Relaxed surfaces of La2Pb2O7 (Fd-3m)

Miller indices refer to the conventional cell with roughly a = 11.2 Å. A slab's termination, or an adsorbate's site, needn't be the most stable one. Unless it was free, the lattice is the bulk crystal's, which may come from another functional.

A (211) slab (20 La, 70 O and 20 Pb atoms), relaxed in r2SCAN+rVV10:
110
Lattice="7.7619 0 0 0 19.0126 0 0 0 26.8433" pbc="T T F"
O 0.19 9.683 7.635
Pb 4.017 12.386 7.646
O 3.574 10.233 7.838
La 3.898 3.339 8.039
O 5.172 1.424 8.059
O 1.532 6.324 8.22
O 2.698 5.523 8.298
Pb 1.865 9.379 8.749
La 5.912 9.434 8.721
O 5.77 11.757 8.707
O 5.81 16.687 8.745
O 2.287 2.276 8.926
Pb 5.718 18.712 9.003
O 1.919 16.763 9.138
O 5.828 6.737 9.235
La 1.929 18.999 9.322
O 3.554 13.38 9.69
O 3.484 8.4 9.85
O 0.224 13.487 9.907
Pb 0.076 6.264 10.012
O 0.324 8.388 10.021
O 4.318 4.083 10.146
Pb 3.896 6.334 10.085
La 0.017 15.756 10.093
La 3.812 15.805 10.15
O 7.459 18.81 10.166
O 7.459 4.127 10.291
O 4.069 18.517 10.285
O 1.908 10.543 10.631
La 5.884 12.601 10.839
Pb 1.901 12.671 10.949
O 2.017 5.62 11.005
O 5.831 10.163 11.025
La 1.901 3.204 11.202
O 5.775 15.027 11.21
Pb 5.875 3.234 11.383
O 1.988 14.787 11.59
O 1.925 0.532 11.66
O 4.197 2.119 12.11
O 7.513 6.78 12.121
O 4.199 6.863 12.137
La 3.854 9.507 12.103
O 7.517 2.138 12.168
La 0.016 9.462 12.151
O 0.287 12.035 12.345
O 3.572 12.056 12.306
O 0.266 16.884 12.395
Pb 3.872 0.015 12.503
Pb 7.747 0.017 12.478
O 3.596 16.889 12.466
O 5.821 18.428 13.103
O 5.805 4.163 13.25
La 1.958 6.338 13.422
Pb 5.866 6.338 13.422
O 1.968 8.759 13.375
Pb 1.925 15.844 13.422
La 5.804 15.844 13.422
O 1.968 3.916 13.468
O 5.805 8.513 13.593
O 5.821 13.259 13.74
Pb 3.872 12.66 14.34
Pb 7.747 12.658 14.365
O 0.266 14.804 14.449
O 3.596 14.799 14.377
O 0.287 0.641 14.499
O 3.572 0.619 14.537
La 0.016 3.213 14.692
La 3.854 3.168 14.74
O 4.199 5.813 14.706
O 7.513 5.895 14.722
O 7.517 10.537 14.676
O 4.197 10.556 14.733
O 1.925 12.143 15.183
O 1.988 16.9 15.253
Pb 5.875 9.441 15.46
La 1.901 9.471 15.641
O 5.775 16.66 15.633
O 5.831 2.512 15.818
O 2.017 7.055 15.838
Pb 1.901 0.004 15.895
La 5.884 0.074 16.005
O 1.908 2.132 16.212
O 7.459 8.548 16.552
O 4.069 13.17 16.558
O 4.318 8.592 16.697
O 7.459 12.877 16.677
La 0.017 15.932 16.75
La 3.812 15.883 16.694
O 0.324 4.288 16.823
Pb 3.896 6.341 16.759
Pb 0.076 6.412 16.831
O 0.224 18.201 16.937
O 3.484 4.275 16.994
O 3.554 18.308 17.153
La 1.929 12.689 17.521
O 5.828 5.939 17.609
O 1.919 14.925 17.705
Pb 5.718 12.976 17.841
O 2.287 10.399 17.917
O 5.77 0.919 18.136
La 5.912 3.241 18.123
Pb 1.865 3.296 18.095
O 5.81 15.001 18.098
O 2.698 7.152 18.546
O 1.532 6.352 18.623
La 3.898 9.336 18.804
O 5.172 11.251 18.784
O 3.574 2.442 19.006
Pb 4.017 0.289 19.197
O 0.19 2.992 19.208

A (110) slab (12 La, 42 O and 12 Pb atoms), relaxed in r2SCAN+rVV10 with the first 22 atoms held:
66
Lattice="7.7619 0 0 0 10.9769 0 0 0 25.6212" pbc="T T F"
O 0.279 4.116 11.701
O 3.602 4.116 11.701
O 4.16 6.861 11.701
O 7.483 6.861 11.701
Pb 1.94 2.744 11.98
La 5.821 2.744 11.98
La 1.94 8.233 11.98
Pb 5.821 8.233 11.98
O 0.279 1.372 12.259
O 3.602 1.372 12.259
O 4.16 9.605 12.259
O 7.483 9.605 12.259
Pb 0 0 13.92
Pb 3.881 0 13.92
O 5.821 0.978 13.92
O 1.94 3.722 13.92
O 5.821 4.116 13.92
La 0 5.488 13.92
La 3.881 5.488 13.92
O 1.94 6.861 13.92
O 5.821 7.255 13.92
O 1.94 9.999 13.92
O 0.147 1.495 7.874
O 3.734 1.495 7.874
O 4.028 9.482 7.874
O 7.615 9.482 7.874
Pb 1.94 2.616 8.214
La 5.821 2.825 8.174
La 1.94 8.152 8.174
Pb 5.821 8.36 8.214
O 0.354 4.048 8.457
O 3.527 4.048 8.457
O 4.234 6.929 8.457
O 7.408 6.929 8.457
La 0 0 9.91
La 3.881 0 9.91
O 5.821 1.449 9.979
O 5.821 4.465 10.011
Pb 0 5.488 10.006
Pb 3.881 5.488 10.006
O 1.94 6.512 10.011
O 1.94 9.528 9.979
O 1.94 1.647 10.106
O 5.821 9.33 10.106
O 0.262 1.371 15.551
O 3.619 1.371 15.551
O 4.143 9.605 15.551
O 7.5 9.605 15.551
La 5.821 2.626 15.836
La 1.94 8.351 15.836
Pb 1.94 2.693 15.94
Pb 5.821 8.284 15.94
O 0.199 4.075 16.183
O 3.682 4.075 16.183
O 4.08 6.902 16.183
O 7.563 6.902 16.183
La 0 0 17.647
La 3.881 0 17.647
O 5.821 1.299 17.659
Pb 0 5.488 17.737
Pb 3.881 5.488 17.737
O 1.94 9.678 17.659
O 1.94 1.65 17.781
O 5.821 9.327 17.781
O 5.821 4.991 18.397
O 1.94 5.986 18.397

A (110) slab (12 La, 42 O and 12 Pb atoms), relaxed in r2SCAN+rVV10 with the first 22 atoms held:
66
Lattice="7.7619 0 0 0 10.9769 0 0 0 25.6212" pbc="T T F"
O 0.279 4.116 11.701
O 3.602 4.116 11.701
O 4.16 6.861 11.701
O 7.483 6.861 11.701
Pb 1.94 2.744 11.98
La 5.821 2.744 11.98
La 1.94 8.233 11.98
Pb 5.821 8.233 11.98
O 0.279 1.372 12.259
O 3.602 1.372 12.259
O 4.16 9.605 12.259
O 7.483 9.605 12.259
Pb 0 0 13.92
Pb 3.881 0 13.92
O 5.821 0.978 13.92
O 1.94 3.722 13.92
O 5.821 4.116 13.92
La 0 5.488 13.92
La 3.881 5.488 13.92
O 1.94 6.861 13.92
O 5.821 7.255 13.92
O 1.94 9.999 13.92
O 0.148 1.496 7.874
O 3.733 1.496 7.874
O 4.029 9.481 7.874
O 7.614 9.481 7.874
Pb 1.94 2.618 8.215
La 5.821 2.826 8.173
La 1.94 8.151 8.173
Pb 5.821 8.359 8.215
O 0.351 4.048 8.454
O 3.53 4.048 8.454
O 4.232 6.929 8.454
O 7.411 6.929 8.454
La 0 0 9.927
La 3.881 0 9.927
O 5.821 1.449 9.974
O 5.821 4.468 10.002
Pb 0 5.488 10.013
Pb 3.881 5.488 10.013
O 1.94 6.509 10.002
O 1.94 9.528 9.974
O 1.94 1.646 10.103
O 5.821 9.331 10.103
O 0.26 1.374 15.548
O 3.621 1.374 15.548
O 4.141 9.603 15.548
O 7.502 9.603 15.548
La 5.821 2.647 15.855
Pb 1.94 2.695 15.94
La 1.94 8.33 15.855
Pb 5.821 8.282 15.94
O 0.214 4.082 16.171
O 3.667 4.082 16.171
O 4.095 6.895 16.171
O 7.548 6.895 16.171
La 0 0 17.642
La 3.881 0 17.642
O 5.821 1.298 17.659
Pb 0 5.488 17.739
Pb 3.881 5.488 17.739
O 1.94 9.679 17.659
O 1.94 1.649 17.78
O 5.821 9.328 17.78
O 5.821 4.896 18.313
O 1.94 6.081 18.313

A (211) slab (32 La, 112 O and 32 Pb atoms), relaxed in r2SCAN+rVV10 with the first 60 atoms held:
176
Lattice="7.7619 0 0 0 19.0126 0 0 0 33.5652" pbc="T T F"
O 5.821 8.486 13.744
O 5.821 13.24 13.744
O 0.279 0.565 14.381
O 3.602 0.565 14.381
O 0.279 14.824 14.381
O 3.602 14.824 14.381
La 0 3.169 14.542
La 3.881 3.169 14.542
Pb 0 12.675 14.542
Pb 3.881 12.675 14.542
O 4.16 5.773 14.703
O 7.483 5.773 14.703
O 4.16 10.526 14.703
O 7.483 10.526 14.703
O 1.94 12.111 15.34
O 1.94 16.864 15.34
Pb 1.94 0 15.662
La 5.821 0 15.662
O 5.821 2.377 15.662
La 1.94 9.506 15.662
Pb 5.821 9.506 15.662
O 5.821 16.636 15.662
O 1.94 2.149 15.984
O 1.94 6.902 15.984
O 4.16 8.486 16.622
O 7.483 8.486 16.622
O 4.16 13.24 16.622
O 7.483 13.24 16.622
Pb 0 6.338 16.783
Pb 3.881 6.338 16.783
La 0 15.844 16.783
La 3.881 15.844 16.783
O 0.279 4.189 16.944
O 3.602 4.189 16.944
O 0.279 18.448 16.944
O 3.602 18.448 16.944
O 5.821 5.773 17.581
O 5.821 10.526 17.581
Pb 1.94 3.169 17.903
La 5.821 3.169 17.903
O 1.94 10.298 17.903
La 1.94 12.675 17.903
Pb 5.821 12.675 17.903
O 1.94 15.052 17.903
O 5.821 0.565 18.225
O 5.821 14.824 18.225
O 0.279 2.149 18.862
O 3.602 2.149 18.862
O 0.279 6.902 18.862
O 3.602 6.902 18.862
Pb 0 0 19.023
Pb 3.881 0 19.023
La 0 9.506 19.023
La 3.881 9.506 19.023
O 4.16 12.111 19.184
O 7.483 12.111 19.184
O 4.16 16.864 19.184
O 7.483 16.864 19.184
O 1.94 4.189 19.822
O 1.94 18.448 19.822
O 0.181 9.732 7.721
Pb 4.043 12.439 7.737
O 3.559 10.305 7.919
O 5.186 1.421 7.986
La 3.909 3.355 7.985
O 1.489 6.269 8.216
O 2.666 5.496 8.339
O 5.828 16.656 8.68
O 2.3 2.265 8.84
Pb 1.852 9.461 8.846
La 5.899 9.479 8.811
O 5.772 11.784 8.827
Pb 5.72 18.677 8.868
O 1.918 16.749 9.092
La 1.922 18.977 9.209
O 5.814 6.747 9.258
O 3.544 13.381 9.771
O 3.481 8.431 9.878
Pb 0.063 6.31 10.029
O 0.232 13.455 9.999
O 4.298 4.091 10.097
Pb 3.874 6.374 10.097
O 0.315 8.42 10.097
La 0.036 15.701 10.074
La 3.803 15.773 10.13
O 7.445 18.844 10.063
O 7.46 4.135 10.223
O 4.078 18.496 10.175
O 1.915 10.547 10.753
O 2 5.632 11.019
La 5.882 12.6 10.984
La 1.886 3.22 11.088
O 5.816 10.17 11.129
Pb 1.91 12.677 11.091
O 5.779 15.049 11.206
Pb 5.878 3.255 11.296
O 1.926 0.549 11.539
O 1.998 14.837 11.577
O 4.216 2.111 12.032
O 7.497 2.13 12.126
O 7.492 6.756 12.154
O 4.169 6.88 12.157
La 3.85 9.553 12.234
La 7.752 9.497 12.283
Pb 3.889 19.008 12.333
Pb 7.74 19.004 12.326
O 3.562 12.113 12.431
O 0.283 16.892 12.354
O 3.593 16.897 12.45
O 0.305 12.066 12.474
O 5.823 18.447 13.074
O 5.791 4.17 13.174
O 1.945 3.877 13.379
La 1.938 6.329 13.42
Pb 5.827 6.37 13.443
O 1.949 8.697 13.425
La 5.809 15.75 13.414
Pb 1.936 15.839 13.436
O 5.83 3.978 20.14
Pb 1.946 6.305 20.122
La 5.819 6.346 20.145
Pb 5.817 15.849 20.129
O 5.826 8.798 20.187
La 1.928 15.938 20.151
O 1.91 8.505 20.391
O 1.942 13.241 20.492
O 4.185 0.609 21.091
O 7.443 0.562 21.134
O 7.474 14.79 21.116
Pb 0.008 12.68 21.232
Pb 3.859 12.683 21.24
O 4.164 14.796 21.212
La 7.731 3.122 21.331
La 3.871 3.179 21.283
O 0.288 5.795 21.408
O 3.611 5.92 21.411
O 3.616 10.545 21.439
O 0.335 10.564 21.534
O 5.807 12.126 22.026
O 5.879 16.851 21.989
Pb 1.997 9.421 22.27
O 1.935 2.505 22.436
O 1.898 16.639 22.36
Pb 5.791 -0.002 22.475
O 5.881 7.043 22.546
La 5.767 9.455 22.477
La 2.001 0.075 22.581
O 5.796 2.128 22.812
O 3.579 8.54 23.342
O 0.197 13.192 23.391
La 7.684 15.915 23.436
O 4.196 4.255 23.468
Pb 7.755 6.301 23.469
Pb 3.944 6.365 23.536
O 0.417 8.584 23.468
O 3.564 12.844 23.503
La 3.917 15.987 23.491
O 4.113 18.232 23.567
O 7.362 4.244 23.687
O 7.425 18.307 23.795
O 1.933 5.928 24.308
La 5.803 12.71 24.356
O 5.799 14.939 24.474
O 1.891 0.891 24.739
Pb 5.733 3.214 24.719
O 6.181 10.41 24.725
Pb 1.839 13.011 24.698
La 2.018 3.196 24.754
O 1.947 15.032 24.885
O 6.547 7.179 25.226
O 5.37 6.406 25.35
O 7.44 2.37 25.646
La 0.028 9.321 25.58
O 1.305 11.254 25.579
Pb 0.162 0.236 25.828
O 4.062 2.943 25.845
